Relaxed crystal structures

RbUO3Br (P21/m), relaxed in r2SCAN+rVV10:
{"group": "P2_1/m", "cell": {"a": 7.291, "b": 4.153, "c": 8.816, "beta": 103.62}, "sites": [["Rb", "2e", 0.1329, 0.25, 0.234], ["U", "2e", 0.3895, 0.25, 0.8303], ["O", "2e", 0.1603, 0.25, 0.8819], ["O", "2e", 0.5493, 0.25, 0.0837], ["O", "2e", 0.61, 0.25, 0.7694], ["Br", "2e", 0.7652, 0.25, 0.4276]]}

K2U3Te4O18 (P-1), relaxed in r2SCAN+rVV10:
{"group": "P-1", "cell": {"a": 6.828, "b": 6.983, "c": 9.332, "alpha": 73.74, "beta": 81.1, "gamma": 81.85}, "sites": [["K", "2i", 0.4285, 0.2124, 0.1358], ["U", "1a", 0, 0, 0], ["U", "2i", 0.1281, 0.5399, 0.8015], ["Te", "2i", 0.2045, 0.1183, 0.5931], ["Te", "2i", 0.3282, 0.6954, 0.3694], ["O", "2i", 0.0132, 0.3038, 0.0181], ["O", "2i", 0.1087, 0.4018, 0.2785], ["O", "2i", 0.1041, 0.8806, 0.4013], ["O", "2i", 0.1365, 0.2129, 0.7679], ["O", "2i", 0.2203, 0.8575, 0.7157], ["O", "2i", 0.2517, 0.9291, 0.0569], ["O", "2i", 0.3029, 0.5275, 0.5663], ["O", "2i", 0.3696, 0.4754, 0.8732], ["O", "2i", 0.4878, 0.8884, 0.3819]]}

Na2UGeO6 (P42/m), relaxed in r2SCAN+rVV10:
{"group": "P4_2/m", "cell": {"a": 5.374, "c": 9.525}, "sites": [["Na", "2c", 0, 0.5, 0], ["Na", "2e", 0, 0, 0.25], ["U", "2d", 0, 0.5, 0.5], ["Ge", "2f", 0.5, 0.5, 0.25], ["O", "4j", 0.1995, 0.1605, 0], ["O", "8k", 0.2704, 0.3371, 0.345]]}

Na2UGeO6 (P21/m), relaxed in r2SCAN+rVV10:
{"group": "P2_1/m", "cell": {"a": 6.282, "b": 6.962, "c": 6.754, "beta": 98.11}, "sites": [["Na", "4f", 0.0698, 0.0076, 0.2912], ["U", "2e", 0.5303, 0.25, 0.1301], ["Ge", "2e", 0.4005, 0.25, 0.6404], ["O", "2e", 0.1279, 0.25, 0.5594], ["O", "2e", 0.2367, 0.25, 0.115], ["O", "2e", 0.5796, 0.25, 0.465], ["O", "2e", 0.8232, 0.25, 0.135], ["O", "4f", 0.4873, 0.0675, 0.8172]]}

UMoO6 (P21/c), relaxed in r2SCAN+rVV10:
{"group": "P2_1/c", "cell": {"a": 7.18, "b": 5.337, "c": 13.428, "beta": 104.58}, "sites": [["U", "4e", 0.166, 0.1589, 0.3556], ["Mo", "4e", 0.2918, 0.5987, 0.6041], ["O", "4e", 0.0723, 0.0603, 0.7824], ["O", "4e", 0.1345, 0.6469, 0.1063], ["O", "4e", 0.1945, 0.1211, 0.0061], ["O", "4e", 0.2455, 0.6284, 0.9197], ["O", "4e", 0.3115, 0.0545, 0.2221], ["O", "4e", 0.4739, 0.192, 0.8996]]}

Pb2UO5 (C2/c), relaxed in r2SCAN+rVV10:
{"group": "C2/c", "cell": {"a": 11.381, "b": 5.835, "c": 8.494, "beta": 112.1}, "sites": [["Pb", "8f", 0.17, 0.4921, 0.3337], ["U", "4a", 0, 0, 0], ["O", "4e", 0, 0.034, 0.25], ["O", "8f", 0.1433, 0.2336, 0.0623], ["O", "8f", 0.1463, 0.2404, 0.5835]]}

Pb2UO5 (P21/c), relaxed in r2SCAN+rVV10:
{"group": "P2_1/c", "cell": {"a": 8.23, "b": 5.781, "c": 11.694, "beta": 108.45}, "sites": [["U", "2a", 0, 0, 0], ["U", "2b", 0.5, 0, 0], ["Pb", "4e", 0.3435, 0.4585, 0.1793], ["Pb", "4e", 0.8458, 0.4984, 0.1476], ["O", "4e", 0.2463, 0.1159, -0.0012], ["O", "4e", 0.0423, 0.1815, 0.1701], ["O", "4e", 0.0922, 0.7172, 0.0896], ["O", "4e", 0.6064, 0.2058, 0.1486], ["O", "4e", 0.5073, 0.7425, 0.1176]]}
